Relaxed structures: amorphous Si83B17 oxynitride with 60% N

A learned potential made each cell by melting and quenching, and DFT then relaxed it at 0 K.

A cell of the glass, with its volume free (B7N35O24Si33), relaxed in r2SCAN+rVV10:
99
Lattice="10.4868 0 0 0 10.4868 0 0 0 10.4868" pbc="T T T"
N 10.023 4.98 0.071
N 3.395 0.959 0.249
Si 9.589 6.643 0.21
Si 2.299 10.16 0.208
N 0.601 10.406 0.17
Si 8.379 2.29 0.384
N 0.333 7.799 0.434
Si 2.07 7.803 0.57
O 2.806 6.368 0.658
N 5.393 5.166 0.856
O 8.359 6.736 1.276
Si 6.485 0.049 1.536
N 7.906 1.015 1.477
N 9.374 2.908 1.631
N 2.585 9.072 1.621
Si 10.254 4.344 1.676
Si 3.766 1.427 1.901
O 3.611 3.028 1.949
O 1.358 4.381 2.06
O 5.27 0.931 2.178
Si 5.536 5.191 2.618
O 6.711 9.371 2.689
Si 8.829 1.784 2.818
Si 2.738 4.033 2.86
O 9.552 5.254 2.875
Si 8.387 6.425 2.863
O 6.26 3.788 3.076
N 2.789 0.857 3.2
Si 2.203 9.717 3.164
O 0.576 9.617 3.256
N 3.925 5.185 3.383
N 6.705 6.281 3.448
N 8.885 7.831 3.627
O 10.206 1.795 3.756
Si 7.585 8.921 4
N 7.633 1.874 4.057
Si 9.991 8.939 4.263
N 2.277 3.364 4.375
Si 7.006 3.37 4.475
N 8.71 10.062 4.61
Si 2.72 1.721 4.734
N 2.74 9.149 4.734
N 4.582 7.041 5.025
Si 3.57 5.655 5.061
Si 6.273 6.795 5.091
B 1.459 4.291 5.198
N 8.11 4.382 5.244
Si 0.048 2.044 5.347
N 1.831 5.73 5.315
Si 8.064 0.928 5.403
N 6.913 8.321 5.458
N 0.483 8.399 5.549
N 1.422 1.056 5.677
N 4.153 1.884 5.702
Si 4.006 8.48 5.68
B 1.657 9.213 5.673
N 0.321 3.683 5.79
N 6.055 3.355 5.929
B 4.652 3.25 6.014
Si 9.428 4.565 6.226
O 9.826 6.13 6.231
Si 0.762 6.827 6.21
O 9.266 1.593 6.252
N 5.051 9.609 6.349
O 6.806 0.841 6.42
N 3.961 4.528 6.452
O 6.515 5.996 6.496
Si 5.165 0.784 6.621
B 6.366 8.978 6.69
Si 7.069 4.474 6.805
O 3.333 7.78 7.001
B 1.366 0.614 7.087
O 1.903 9.681 7.061
N 8.579 4.26 7.712
O 1.134 7.159 7.802
N 6.879 8.914 8.048
Si 4.395 4.933 8.071
Si 2.259 8.309 8.071
N 0.784 1.144 8.152
O 4.767 1.102 8.19
O 6.041 4.433 8.339
O 4.257 6.402 8.883
Si 8.26 8.223 8.91
N 8.771 6.611 9.158
N 9.58 9.334 9.19
Si 10.225 0.535 9.251
Si 8.775 4.868 9.288
N 3.992 4.086 9.532
B 6.498 9.274 9.52
O 9.049 1.656 9.555
N 2.57 8.761 9.643
Si 4.865 1.041 9.802
Si 5.762 3.914 10.052
O 7.632 3.804 10.205
O 5.779 2.308 10.32
O 7.326 8.48 10.262
B 10.447 9.114 10.343
N 5.854 10.241 10.347
Si 4.004 5.599 10.361

A cell of the glass, with its volume free (B7N37O25Si35), relaxed in r2SCAN+rVV10:
104
Lattice="11.1476 0 0 0 11.1476 0 0 0 11.1476" pbc="T T T"
O 2.381 0.326 0.02
N 2.394 6.784 0.022
Si 3.248 10.168 0.411
O 10.964 0.486 0.532
Si 1.178 1.367 0.489
N 7.203 8.76 0.455
Si 7.766 7.104 0.606
N 10.983 5.955 1.122
B 5.277 6.433 1.141
Si 7.887 10.232 1.299
O 4.344 2.06 1.447
O 2.853 4.439 1.437
N 6.612 6.147 1.507
O 2.441 9.138 1.454
Si 2.594 6.072 1.567
N 4.378 10.491 1.669
N 6.861 0.327 1.971
N 1.524 2.196 1.987
N 8.806 7.055 1.956
Si 5.138 0.751 2.113
Si 3.092 2.957 2.069
N 4.224 6.545 2.071
B 10.25 6.629 2.059
N 8.951 9.771 2.562
Si 3.358 9.637 2.754
Si 7.598 6.228 2.92
O 1.866 6.747 2.857
N 10.102 3.136 3.071
Si 0.593 2.897 3.315
B 9.204 4.014 3.348
O 7.217 2.625 3.356
N 10.476 7.181 3.378
Si 7.034 1.024 3.518
Si 9.09 8.208 3.457
O 2.568 10.821 3.547
O 3.478 3.003 3.656
O 1.235 4.348 3.721
Si 4.317 6.913 3.749
N 8.133 4.822 3.8
O 3.984 8.531 3.783
N 5.329 1.033 3.856
Si 0.838 7.328 3.978
N 7.608 7.52 4.048
Si 9.43 10.583 3.994
N 10.991 0.121 4.165
O 1.202 8.844 4.252
Si 1.317 10.408 4.495
N 8.222 0.511 4.606
Si 7.16 3.609 4.64
N 3.481 5.687 4.623
Si 4.512 2.287 4.696
N 0.866 2.162 4.903
Si 1.939 5.131 4.928
N 5.656 6.547 4.889
N 9.507 9.162 4.891
B 10.998 1.188 5.144
N 5.521 3.72 5.204
B 6.925 7.115 5.214
O 1.054 6.428 5.331
Si 4.795 5.26 5.622
O 8.017 2.915 5.851
N 3.512 1.703 5.963
O 1.893 10.556 6.002
Si 8.478 1.367 6.095
Si 1.99 2.485 6.11
N 10.155 1.187 6.341
N 2.176 4.152 6.371
O 7.421 7.011 6.535
Si 9.308 9.131 6.501
Si 2.975 0.288 6.842
N 7.65 9.543 6.966
N 4.282 5.65 7.299
O 7.529 0.812 7.357
O 1.601 1.414 7.399
N 10.467 8.637 7.484
Si 2.773 4.956 7.733
B 7.239 10.682 7.68
Si 10.993 1.419 7.849
Si 7.115 8.058 7.759
N 4.019 10.688 7.806
B 4.306 6.973 8.006
O 11.102 3.037 8.102
N 5.359 8.024 8.129
N 3.099 7.133 8.83
Si 4.757 9.614 8.755
N 10.421 0.496 8.996
O 6.471 10.275 8.981
N 1.788 4.808 9.079
N 8.255 8.217 9.105
Si 10.156 8.241 9.063
Si 0.536 3.614 9.497
N 11.075 6.828 9.564
Si 1.615 6.472 9.665
Si 7.664 9.469 10.113
O 10.447 4.314 10.223
N 3.997 9.259 10.294
O 10.541 9.299 10.261
O 1.212 2.489 10.438
Si 3.741 7.539 10.428
Si 10.154 10.915 10.42
O 8.633 6.206 10.695
Si 10.249 5.829 10.787
O 5.08 6.733 10.923
N 8.486 10.767 10.881

A cell of the glass, with its volume free (B7N37O23Si34), relaxed in r2SCAN+rVV10:
101
Lattice="10.2498 0 0 0 10.2498 0 0 0 10.2498" pbc="T T T"
O 2.044 2.179 0.045
N 6.627 8.291 0.09
Si 5.334 3.823 0.159
B 9.119 5.744 0.311
N 1.009 7.679 0.609
O 10.051 3.003 0.812
B 1.563 9.022 0.842
N 7.671 0.908 0.94
N 4.702 2.542 0.857
O 5.793 5.138 1.036
Si 3.135 2.499 1.3
B 5.947 8.389 1.338
O 4.597 8.156 1.437
N 9.272 5.377 1.68
O 2.706 3.943 2.013
O 3.013 1.116 2.124
Si 9.639 3.749 2.209
N 1.244 9.282 2.216
Si 0.629 7.64 2.29
B 8.622 6.341 2.539
Si 7.79 1.332 2.585
Si 5.973 5.371 2.633
N 6.473 8.647 2.695
N 9.198 7.632 2.79
O 1.482 6.391 2.906
O 7.403 5.987 3.006
Si 2.375 10.218 3.01
O 6.229 1.432 3.085
N 8.5 2.827 3.106
Si 4.779 8.098 3.12
Si 1.931 4.821 3.159
O 0.581 3.948 3.301
N 4.762 6.373 3.33
N 8.785 0.178 3.436
Si 8.051 8.822 3.422
N 5.333 4.114 3.596
N 3.497 9.108 3.674
B 4.317 5.114 3.92
Si 5.603 2.512 4.111
N 1.579 0.854 4.233
N 2.998 4.9 4.521
Si 10.148 0.547 4.566
O 4.159 1.971 4.673
Si 8.492 2.949 4.891
O 8.99 4.52 5.05
O 7.836 8.528 5.018
O 0.091 9.284 5.234
Si 2.802 1.358 5.335
O 4.977 8.163 5.264
Si 3.355 8.727 5.325
N 6.866 2.556 5.371
N 9.733 1.914 5.631
O 7.055 6.235 5.602
N 2.33 7.443 5.788
Si 3.012 5.849 5.944
Si 9.11 8.588 6.041
Si 8.464 5.614 6.107
Si 5.878 7.158 6.196
N 3.216 10.156 6.229
O 2.114 2.485 6.285
N 9.607 6.929 6.416
B 6.044 2.093 6.496
N 4.638 5.939 6.543
N 5.814 0.644 6.705
Si 0.646 2.209 6.943
Si 1.06 6.975 6.926
N 8.689 9.847 7.127
N 5.243 3.07 7.245
O 7.974 4.556 7.255
N 1.945 5.481 7.258
N 6.599 8.179 7.419
Si 7.003 9.888 7.414
Si 4.344 0.057 7.519
Si 5.14 4.797 7.686
O 0.359 3.376 8.017
N 0.889 0.857 8.062
B 4.191 2.714 8.195
N 1.083 7.96 8.3
Si 9.556 0.349 8.439
N 3.684 1.39 8.423
N 4.277 8.698 8.378
N 6.183 5.844 8.69
Si 7.553 4.714 8.808
O 8.828 1.795 8.872
N 3.956 4.14 8.861
Si 2.544 5.246 8.875
Si 5.825 7.69 8.873
N 6.822 0.274 8.991
Si 2.729 8.218 9.057
Si 2.203 0.949 9.243
O 3.191 6.657 9.43
N 6.759 3.351 9.543
N 9.047 4.793 9.527
Si 0.117 3.739 9.595
Si 10.164 7.984 9.622
Si 7.372 1.759 9.688
N 9.323 9.468 9.716
O 1.386 4.756 9.872
N 2.296 9.64 10.016
O 8.937 7.011 10.058
Si 7.668 9.681 10.234

A cell of the glass, with its volume free (B7N37O25Si35), relaxed in r2SCAN+rVV10:
104
Lattice="10.7495 0 0 0 10.7495 0 0 0 10.7495" pbc="T T T"
N 0.047 1.185 0.094
Si 9.7 7.228 0.385
O 4.61 0.067 0.727
N 8.475 6.051 0.723
O 5.553 3.921 0.846
N 10.517 4.197 0.883
N 8.828 10.17 0.872
N 6.979 1.443 1.016
O 2.631 9.012 1.247
Si 10.286 0.217 1.428
Si 4.114 4.407 1.539
Si 6.466 2.891 1.744
Si 9.079 4.786 1.659
N 3.175 3.122 1.876
N 10.423 7.711 1.87
Si 3.859 9.982 1.915
Si 7.946 0.378 2.026
N 4.092 5.952 1.967
Si 1.247 8.576 2.075
O 0.665 10.078 2.177
N 7.828 3.752 2.256
N 4.877 8.685 2.534
N 9.442 0.798 2.847
Si 3.941 7.26 2.893
Si 3.923 2.16 3.008
O 5.567 2.455 3.034
O 6.867 10.421 2.982
N 3.408 0.405 3.119
O 7.758 8.008 3.088
N 9.166 5.571 3.215
Si 9.255 7.282 3.22
N 2.103 7.648 3.256
Si 6.395 8.928 3.384
Si 7.745 4.725 3.663
O 6.506 5.697 4.067
O 0.982 1.238 4.178
B 1.779 6.787 4.24
Si 10.222 0.725 4.447
Si 2.531 0.916 4.6
N 3.409 2.342 4.634
N 4.393 7.099 4.599
N 9.9 7.528 4.796
O 7.78 3.784 4.966
N 5.883 9.097 5.067
Si 5.372 5.806 5.214
N 2.062 5.967 5.243
O 4.558 4.417 5.332
N 9.148 1.452 5.434
B 4.649 8.413 5.37
O 8.182 9.511 5.527
N 0.033 10.127 5.691
Si 9.642 8.909 5.851
B 6.891 9.789 5.877
Si 3.744 3.193 6.023
B 8.164 4.327 6.136
Si 9.621 6.524 6.227
N 2.539 0.518 6.308
O 8.204 5.707 6.284
Si 3.365 6.762 6.296
N 3.556 8.477 6.327
B 8.921 2.246 6.384
Si 1.489 5.089 6.631
O 10.644 5.328 6.617
N 2.119 3.514 6.835
N 5.106 6.32 6.821
O 6.668 10.665 6.925
Si 1.064 10.662 6.989
N 8.569 3.358 7.108
N 4.681 2.323 7.24
O 9.636 7.877 7.16
Si 3.647 0.971 7.628
N 2.366 6.129 7.642
N 0.347 1.263 7.919
O 6.388 8.424 7.931
Si 3.263 8.968 7.966
O 1.679 9.467 8.019
Si 1.498 2.599 8.219
N 4.332 10.28 8.229
Si 5.477 7.147 8.265
Si 6.013 9.976 8.255
B 5.482 2.579 8.447
Si 8.153 3.621 8.73
N 6.408 3.695 8.728
O 2.711 1.665 8.779
N 3.931 7.648 8.951
O 9.285 10.334 8.965
O 4.306 4.865 9.149
O 8.646 5.134 9.063
Si 3.18 6.081 9.142
Si 9.993 1.001 9.214
B 5.691 4.859 9.154
N 0.809 3.627 9.429
N 6.286 6.173 9.397
O 5.377 1.662 9.476
N 9.049 2.45 9.605
N 6.725 10.221 9.784
Si 7.877 6.345 9.896
N 8.595 7.945 9.983
Si 8.306 9.609 10.089
O 0.095 6.513 10.2
Si 0.794 5.053 10.416
O 2.331 5.615 10.457
Si 10.46 2.856 10.583
Si 5.89 0.68 10.675

A cell of the glass, with its volume free (B7N37O25Si35), relaxed in r2SCAN+rVV10:
104
Lattice="10.7178 0 0 0 10.7178 0 0 0 10.7178" pbc="T T T"
Si 1.568 0.11 0.176
N 10.551 0.55 0.391
N 2.476 9.385 0.56
O 5.135 1.383 0.706
Si 0.48 2.182 0.826
Si 3.641 2.174 0.869
N 7.816 6.394 0.861
N 4.714 7.867 0.944
N 2.102 1.438 1.08
B 6.383 1.497 1.327
Si 7.756 8.06 1.285
N 9.257 8.878 1.253
Si 4.465 6.215 1.36
Si 9.229 10.633 1.397
Si 1.323 6.317 1.465
N 7.381 0.373 1.557
N 0.057 5.2 1.67
B 7.33 5.35 1.773
Si 3.646 9.026 1.768
O 6.579 2.65 2.011
O 3.964 3.296 2.005
N 5.859 5.267 2.042
O 4.812 10.118 2.04
N 2.895 6.353 2.248
O 8.25 4.48 2.327
O 0.81 7.758 2.278
N 10.5 2.546 2.428
Si 5.448 3.675 2.573
Si 6.319 10.129 2.634
Si 9.861 4.204 2.711
Si 10.194 8.739 2.694
N 7.09 8.597 2.86
N 10.12 10.475 2.947
Si 0.278 1.202 3.432
N 2.909 8.883 3.351
O 1.827 0.705 3.483
Si 2.224 7.346 3.531
N 9.469 7.794 3.956
N 5.938 0.088 4.186
O 5.392 3.417 4.164
N 9.977 4.852 4.299
O 8.496 1.466 4.438
Si 7.893 8.352 4.419
Si 2.301 10.169 4.374
Si 10.41 6.529 4.67
N 1.328 6.76 4.741
O 4.866 5.902 4.832
O 0.233 1.809 4.987
Si 7.267 0.597 5.053
O 4.89 8.391 5.187
O 7.187 7.162 5.294
O 3.502 10.71 5.292
Si 4.969 4.366 5.375
N 1.061 9.659 5.366
Si 4.924 10.003 5.384
N 7.918 9.746 5.498
Si 9.541 1.778 5.694
Si 5.607 7.05 5.7
Si 9.926 4.463 5.949
O 3.525 4.029 5.987
O 6.748 1.533 6.31
B 0.244 9.358 6.282
N 8.949 3.235 6.444
O 6.265 4.383 6.408
N 9.807 6.212 6.421
N 0.8 4.5 6.692
O 5.309 10.057 6.934
B 0.451 5.83 7.045
N 9.101 0.896 7.102
Si 2.373 3.984 7.148
Si 8.535 10.005 7.092
N 9.957 9.016 7.178
Si 7.916 2.169 7.308
O 5.49 6.618 7.295
O 2.477 2.422 7.621
Si 9.856 7.453 7.829
Si 6.067 5.161 7.851
N 0.698 6.801 8.021
N 2.781 5.104 8.426
N 7.409 9.837 8.43
Si 5.701 10.435 8.445
N 5.006 1.34 8.594
O 7.17 2.507 8.67
B 5.749 2.57 8.663
N 5.209 3.926 8.672
Si 3.239 1.615 8.82
O 7.231 5.503 8.888
Si 2.016 6.526 9.038
O 2.831 7.923 8.976
N 8.679 7.67 9.078
N 2.413 0.154 9.279
B 7.703 8.76 9.35
Si 3.823 4.333 9.55
N 4.871 9.439 9.599
Si 3.165 9.348 9.667
O 9.568 5.28 9.769
Si 8.271 6.194 9.919
N 3.332 2.819 10.064
N 0.402 3.255 10.333
N 1.33 6.134 10.527
B 5.507 8.611 10.6
N 6.931 8.615 10.59
Si 0.132 4.814 10.661
O 4.135 5.416 10.703
